Relaxed structures from a DFT study of C2H4 adsorbed on α-cristobalite SiO2(101) with 4.9 Si-CH3 per nm²

They can include metastable forms and reference structures, such as a clean host or a free molecule. Learned potentials proposed many of the starting structures, and made any amorphous part.

A slab (C10H36O56Si32), relaxed in r2SCAN+rVV10 with the first 40 atoms held:
134
Lattice="12.8567 0 0 -2.0524 12.6918 0 0 0 30" pbc="T T F"
H 7.08 2.814 5
H 3.353 5.987 5
H -0.375 9.16 5
H 8.755 12.333 5
H 1.73 0.184 5.474
H 10.859 3.357 5.474
H 7.132 6.53 5.474
H 3.405 9.703 5.474
O 5.86 1.102 6.332
O 2.133 4.275 6.332
O 11.262 7.448 6.332
O 7.535 10.621 6.332
Si 6.589 2.542 6.355
Si 2.862 5.715 6.355
Si -0.866 8.888 6.355
Si 8.264 12.061 6.355
Si 2.254 0.294 6.843
O 9.267 0.518 6.773
Si 11.383 3.467 6.843
O 5.539 3.691 6.773
Si 7.656 6.64 6.843
O 1.812 6.864 6.773
Si 3.929 9.813 6.843
O 10.941 10.037 6.773
O 0 2.816 6.898
O 9.129 5.989 6.898
O 5.402 9.162 6.898
O 1.675 12.335 6.898
Si 5.232 0.017 7.345
O 2.383 1.84 7.29
Si 1.505 3.19 7.345
O 11.512 5.013 7.29
Si 10.634 6.363 7.345
O 7.785 8.186 7.29
Si 6.907 9.536 7.345
O 4.058 11.358 7.29
O 7.806 2.577 7.414
O 4.078 5.75 7.414
O 0.351 8.923 7.414
O 9.48 12.096 7.414
Si 9.103 1.72 7.841
Si 5.376 4.893 7.841
Si 1.648 8.066 7.843
Si 10.779 11.238 7.843
O 10.408 2.672 7.865
O 6.681 5.846 7.865
O 2.954 9.017 7.865
O -0.775 12.193 7.865
O 5.275 0.651 8.834
O 1.551 3.798 8.842
O 10.676 6.977 8.841
O 6.944 10.149 8.842
O 8.887 1.122 9.321
O 5.162 4.299 9.323
O 1.43 7.479 9.329
O 10.582 10.637 9.326
Si 4.725 0.369 10.324
Si 1.005 3.55 10.338
Si 10.135 6.721 10.339
Si 6.404 9.888 10.339
O 1.918 11.633 10.306
O 0.227 2.137 10.387
O 9.378 5.297 10.378
O 5.647 8.463 10.375
O -0.01 4.743 10.726
O 9.107 7.897 10.747
O 10.988 0.593 10.836
Si 9.528 1.28 10.793
O 3.692 1.529 10.765
O 7.269 3.776 10.833
Si 5.804 4.453 10.795
O 3.53 6.946 10.838
Si 2.071 7.638 10.802
Si -1.645 10.804 10.803
O 5.373 11.058 10.754
O -0.182 10.125 10.881
O 9.688 2.833 11.22
O 5.95 6.005 11.232
O 2.235 9.19 11.231
O -1.495 12.361 11.217
Si 1.324 10.534 11.345
O 5.929 0.389 11.408
Si 12.476 0.99 11.358
O 2.213 3.575 11.415
Si 8.759 4.162 11.356
O 11.344 6.758 11.417
Si 5.022 7.335 11.358
O 7.615 9.927 11.413
O 8.546 0.54 11.838
O 4.831 3.698 11.837
Si -0.193 5.907 11.844
Si 8.934 9.08 11.848
O 10.229 10.061 11.848
Si 5.203 12.248 11.848
Si 3.531 2.728 11.852
O 1.094 6.901 11.858
C 12.4 1.521 13.124
C 8.685 4.716 13.114
C 4.936 7.904 13.111
C 1.341 11.195 13.068
H 7.867 5.428 13.241
H 4.094 8.589 13.23
H 2.171 11.884 13.227
H 11.533 2.166 13.282
H 0.415 11.742 13.261
H 0.43 2.07 13.441
H 9.604 5.2 13.446
H 5.837 8.425 13.435
H 11.73 4.396 13.534
C -0.387 5.196 13.53
H -0.67 8.65 13.491
C 3.355 2.109 13.577
H 7.911 7.709 13.617
C 8.742 8.412 13.552
C 5.036 11.606 13.565
H 2.564 1.367 13.677
H 4.223 10.887 13.663
H 12.288 0.648 13.772
H 8.491 3.863 13.769
H 4.774 7.054 13.778
H 1.408 10.394 13.804
H 4.29 1.649 13.905
H 0.563 4.773 13.867
H 9.649 7.886 13.856
H 5.963 11.113 13.863
H -0.697 5.954 14.25
H 3.137 2.938 14.254
H 8.564 9.216 14.269
H 4.853 12.425 14.264
C -0.715 8.88 14.551
H -1.473 9.592 14.854
H 0.884 7.632 15.112
C 0.12 8.334 15.425
H 0.077 8.573 16.481

A slab (C10H36O56Si32), relaxed in r2SCAN+rVV10 with the first 40 atoms held:
134
Lattice="12.8567 0 0 -2.0524 12.6918 0 0 0 30" pbc="T T F"
H 7.08 2.814 5
H 3.353 5.987 5
H -0.375 9.16 5
H 8.755 12.333 5
H 1.73 0.184 5.474
H 10.859 3.357 5.474
H 7.132 6.53 5.474
H 3.405 9.703 5.474
O 5.86 1.102 6.332
O 2.133 4.275 6.332
O 11.262 7.448 6.332
O 7.535 10.621 6.332
Si 6.589 2.542 6.355
Si 2.862 5.715 6.355
Si -0.866 8.888 6.355
Si 8.264 12.061 6.355
Si 2.254 0.294 6.843
O 9.267 0.518 6.773
Si 11.383 3.467 6.843
O 5.539 3.691 6.773
Si 7.656 6.64 6.843
O 1.812 6.864 6.773
Si 3.929 9.813 6.843
O 10.941 10.037 6.773
O 0 2.816 6.898
O 9.129 5.989 6.898
O 5.402 9.162 6.898
O 1.675 12.335 6.898
Si 5.232 0.017 7.345
O 2.383 1.84 7.29
Si 1.505 3.19 7.345
O 11.512 5.013 7.29
Si 10.634 6.363 7.345
O 7.785 8.186 7.29
Si 6.907 9.536 7.345
O 4.058 11.358 7.29
O 7.806 2.577 7.414
O 4.078 5.75 7.414
O 0.351 8.923 7.414
O 9.48 12.096 7.414
Si 9.104 1.719 7.844
Si 5.375 4.893 7.841
Si 1.648 8.066 7.841
Si 10.777 11.239 7.843
O 10.407 2.674 7.865
O 6.681 5.845 7.865
O 2.954 9.019 7.865
O -0.773 12.19 7.865
O 5.27 0.633 8.841
O 1.548 3.824 8.834
O 10.678 6.972 8.842
O 6.95 10.15 8.842
O 8.908 1.118 9.327
O 5.16 4.295 9.32
O 1.435 7.471 9.322
O 10.56 10.652 9.328
Si 4.733 0.368 10.338
O 0.252 2.107 10.308
Si 1.002 3.538 10.325
Si 10.135 6.718 10.338
Si 6.412 9.89 10.34
O 9.366 5.3 10.382
O 5.657 8.466 10.377
O 1.932 11.631 10.373
O 9.115 7.902 10.737
Si 9.54 1.281 10.804
O 3.699 1.532 10.759
O 7.264 3.764 10.832
Si 5.803 4.449 10.792
O -0.035 4.694 10.769
O 3.545 6.945 10.83
Si 2.08 7.622 10.794
O -0.19 10.119 10.828
Si -1.651 10.805 10.799
O 5.382 11.063 10.751
O 11.005 0.605 10.879
O 9.687 2.837 11.223
O 5.963 6.002 11.222
O 2.226 9.173 11.234
O -1.491 12.356 11.236
Si 12.511 1.01 11.346
O 5.949 0.411 11.406
O 2.208 3.561 11.406
Si 8.751 4.16 11.357
O 11.347 6.745 11.413
Si 5.035 7.331 11.355
O 7.623 9.928 11.416
Si 1.3 10.504 11.354
O 8.562 0.531 11.85
Si 3.531 2.726 11.848
O 4.825 3.707 11.837
O 1.109 6.865 11.836
Si 8.941 9.075 11.848
Si 5.209 12.25 11.847
Si -0.193 5.896 11.853
O 10.234 10.058 11.851
C 12.53 1.676 13.069
C 8.672 4.699 13.12
C 4.959 7.887 13.112
C 1.209 11.077 13.106
H 0.492 2.382 13.215
H 4.13 8.586 13.242
H 0.378 11.776 13.217
H 11.596 2.201 13.275
H 7.81 5.351 13.271
H 9.563 5.242 13.438
H 5.871 8.386 13.44
H 2.116 11.584 13.437
C 8.75 8.378 13.54
H 8.301 11.936 13.452
C 3.362 2.089 13.567
C -0.372 5.282 13.579
H 8 7.588 13.56
H 4.193 10.859 13.602
C 5.001 11.589 13.552
H 2.545 1.375 13.668
H 11.696 4.537 13.678
H 12.626 0.882 13.809
H 8.552 3.83 13.771
H 4.781 7.033 13.77
H 1.028 10.23 13.772
H 4.286 1.591 13.867
H 0.564 4.827 13.91
H 9.698 7.947 13.871
H 5.917 11.099 13.887
H 3.184 2.91 14.265
H -0.596 6.111 14.253
H 8.457 9.146 14.258
H 4.775 12.393 14.256
H 9.658 11.307 14.53
C 8.71 11.828 14.452
H 9.198 0.145 15.432
C 8.09 12.314 15.518
H 8.504 12.212 16.515

A slab (C10H36O56Si32), relaxed in r2SCAN+rVV10 with the first 40 atoms held:
134
Lattice="12.8567 0 0 -2.0524 12.6918 0 0 0 30" pbc="T T F"
H 7.08 2.814 5
H 3.353 5.987 5
H -0.375 9.16 5
H 8.755 12.333 5
H 1.73 0.184 5.474
H 10.859 3.357 5.474
H 7.132 6.53 5.474
H 3.405 9.703 5.474
O 5.86 1.102 6.332
O 2.133 4.275 6.332
O 11.262 7.448 6.332
O 7.535 10.621 6.332
Si 6.589 2.542 6.355
Si 2.862 5.715 6.355
Si -0.866 8.888 6.355
Si 8.264 12.061 6.355
Si 2.254 0.294 6.843
O 9.267 0.518 6.773
Si 11.383 3.467 6.843
O 5.539 3.691 6.773
Si 7.656 6.64 6.843
O 1.812 6.864 6.773
Si 3.929 9.813 6.843
O 10.941 10.037 6.773
O 0 2.816 6.898
O 9.129 5.989 6.898
O 5.402 9.162 6.898
O 1.675 12.335 6.898
Si 5.232 0.017 7.345
O 2.383 1.84 7.29
Si 1.505 3.19 7.345
O 11.512 5.013 7.29
Si 10.634 6.363 7.345
O 7.785 8.186 7.29
Si 6.907 9.536 7.345
O 4.058 11.358 7.29
O 7.806 2.577 7.414
O 4.078 5.75 7.414
O 0.351 8.923 7.414
O 9.48 12.096 7.414
Si 9.103 1.72 7.843
Si 5.377 4.892 7.845
Si 1.648 8.066 7.84
Si 10.778 11.239 7.841
O 10.409 2.671 7.865
O 6.679 5.847 7.865
O 2.954 9.018 7.865
O -0.774 12.191 7.865
O 5.275 0.631 8.841
O 1.542 3.807 8.84
O 10.678 6.998 8.834
O 6.951 10.145 8.842
O 8.886 1.131 9.327
O 5.183 4.291 9.329
O 1.434 7.468 9.32
O 10.565 10.644 9.323
Si 4.739 0.373 10.34
Si 1.008 3.542 10.338
O 9.382 5.281 10.306
Si 10.132 6.711 10.324
Si 6.409 9.891 10.339
O 0.26 2.112 10.375
O 5.639 8.474 10.386
O 1.932 11.641 10.382
O 3.711 1.548 10.749
O 5.389 11.075 10.737
O 10.995 0.6 10.827
Si 9.533 1.285 10.797
Si 5.815 4.454 10.807
O -0.028 4.705 10.759
O 3.538 6.937 10.833
Si 2.078 7.623 10.792
O 9.096 7.867 10.769
O -0.181 10.119 10.827
Si -1.646 10.795 10.794
O 7.28 3.779 10.882
O 9.692 2.837 11.231
O 5.962 6.01 11.224
O 2.237 9.175 11.221
O -1.5 12.346 11.234
Si 8.787 4.184 11.346
O 5.952 0.413 11.413
Si 12.484 0.985 11.355
O 2.225 3.587 11.405
O 11.338 6.734 11.406
Si 5.025 7.332 11.359
O 7.621 9.919 11.412
Si 1.308 10.504 11.356
Si 3.535 2.733 11.847
Si -0.195 5.9 11.848
O 1.098 6.88 11.837
O 10.24 10.037 11.836
Si 5.215 12.249 11.846
O 8.563 0.538 11.851
O 4.837 3.705 11.854
Si 8.937 9.07 11.852
C 12.39 1.557 13.107
C 8.818 4.846 13.069
C 4.947 7.868 13.123
C 1.228 11.053 13.115
H 11.559 2.257 13.216
H 9.623 5.57 13.202
H 0.399 11.75 13.247
H 7.875 5.349 13.296
H 4.08 8.513 13.279
H 0.44 2.062 13.441
H 6.734 2.333 13.392
H 5.834 8.418 13.439
H 2.14 11.552 13.446
C 3.32 2.062 13.547
C 5.019 11.551 13.538
H 2.513 1.33 13.583
C -0.362 5.263 13.568
C 8.756 8.454 13.578
H 4.273 10.756 13.55
H 11.678 4.549 13.67
H 7.969 7.707 13.675
H 12.205 0.71 13.772
H 8.945 4.052 13.805
H 4.836 6.997 13.773
H 1.051 10.196 13.769
H 4.234 1.572 13.886
H 0.563 4.764 13.864
H 9.692 8.001 13.912
H 5.966 11.126 13.877
H 3.084 2.86 14.256
H -0.538 6.084 14.265
H 8.528 9.283 14.253
H 4.713 12.316 14.254
C 7.057 2.297 14.428
H 7.963 1.736 14.63
H 5.489 3.48 15.175
C 6.388 2.915 15.39
H 6.714 2.887 16.423

A slab (C10H36O56Si32), relaxed in r2SCAN+rVV10 with the first 40 atoms held:
134
Lattice="12.8567 0 0 -2.0524 12.6918 0 0 0 30" pbc="T T F"
H 7.08 2.814 5
H 3.353 5.987 5
H -0.375 9.16 5
H 8.755 12.333 5
H 1.73 0.184 5.474
H 10.859 3.357 5.474
H 7.132 6.53 5.474
H 3.405 9.703 5.474
O 5.86 1.102 6.332
O 2.133 4.275 6.332
O 11.262 7.448 6.332
O 7.535 10.621 6.332
Si 6.589 2.542 6.355
Si 2.862 5.715 6.355
Si -0.866 8.888 6.355
Si 8.264 12.061 6.355
Si 2.254 0.294 6.843
O 9.267 0.518 6.773
Si 11.383 3.467 6.843
O 5.539 3.691 6.773
Si 7.656 6.64 6.843
O 1.812 6.864 6.773
Si 3.929 9.813 6.843
O 10.941 10.037 6.773
O 0 2.816 6.898
O 9.129 5.989 6.898
O 5.402 9.162 6.898
O 1.675 12.335 6.898
Si 5.232 0.017 7.345
O 2.383 1.84 7.29
Si 1.505 3.19 7.345
O 11.512 5.013 7.29
Si 10.634 6.363 7.345
O 7.785 8.186 7.29
Si 6.907 9.536 7.345
O 4.058 11.358 7.29
O 7.806 2.577 7.414
O 4.078 5.75 7.414
O 0.351 8.923 7.414
O 9.48 12.096 7.414
Si 9.104 1.719 7.843
Si 5.375 4.893 7.841
Si 1.648 8.066 7.841
Si 10.777 11.239 7.843
O 10.407 2.674 7.865
O 6.681 5.845 7.865
O 2.954 9.019 7.865
O -0.773 12.19 7.865
O 5.271 0.631 8.841
O 1.547 3.821 8.836
O 10.681 6.971 8.842
O 6.949 10.151 8.842
O 8.905 1.115 9.325
O 5.16 4.295 9.321
O 1.436 7.47 9.322
O 10.56 10.653 9.329
Si 4.735 0.365 10.339
O 0.254 2.105 10.313
Si 1.003 3.536 10.327
Si 10.136 6.716 10.337
Si 6.412 9.887 10.34
O 9.366 5.299 10.382
O 5.658 8.461 10.372
O 1.931 11.629 10.372
O 9.116 7.902 10.729
Si 9.541 1.279 10.8
O 3.701 1.53 10.76
O 7.265 3.762 10.83
Si 5.804 4.448 10.792
O -0.034 4.692 10.771
O 3.545 6.944 10.83
Si 2.08 7.62 10.793
O -0.19 10.118 10.83
Si -1.652 10.803 10.801
O 5.381 11.057 10.756
O 11.004 0.601 10.871
O 9.689 2.834 11.217
O 5.963 6 11.224
O 2.226 9.172 11.233
O -1.493 12.353 11.242
Si 12.507 1.007 11.347
O 5.949 0.405 11.41
O 2.209 3.56 11.408
Si 8.752 4.156 11.355
O 11.346 6.743 11.413
Si 5.035 7.33 11.353
O 7.622 9.923 11.417
Si 1.3 10.503 11.354
O 8.564 0.529 11.846
Si 3.533 2.724 11.849
O 4.826 3.704 11.838
O 1.108 6.864 11.835
Si 8.94 9.069 11.846
Si 5.211 12.247 11.849
Si -0.193 5.895 11.854
O 10.233 10.053 11.852
C 12.507 1.671 13.07
C 8.674 4.688 13.121
C 4.96 7.895 13.108
C 1.213 11.076 13.106
H 11.587 2.232 13.247
H 0.489 2.348 13.24
H 4.143 8.608 13.229
H 0.381 11.773 13.219
H 7.809 5.335 13.277
H 9.562 5.235 13.439
H 5.88 8.38 13.438
H 2.12 11.584 13.434
H 8.004 7.566 13.544
C 8.755 8.356 13.532
C 3.362 2.087 13.568
C -0.369 5.283 13.581
H 4.196 10.89 13.638
C 5.021 11.598 13.561
H 8.205 12.066 13.577
H 2.547 1.372 13.668
H 11.695 4.543 13.685
H 12.553 0.876 13.814
H 8.56 3.815 13.768
H 4.764 7.047 13.769
H 1.035 10.229 13.773
H 4.287 1.59 13.868
H 0.566 4.822 13.908
H 9.704 7.919 13.852
H 5.932 11.085 13.875
H 3.183 2.908 14.266
H -0.585 6.114 14.255
H 8.466 9.115 14.26
H 4.835 12.414 14.263
H 9.695 11.312 14.355
C 8.719 11.767 14.485
C 8.188 11.944 15.686
H 7.211 12.395 15.815
H 8.709 11.645 16.589
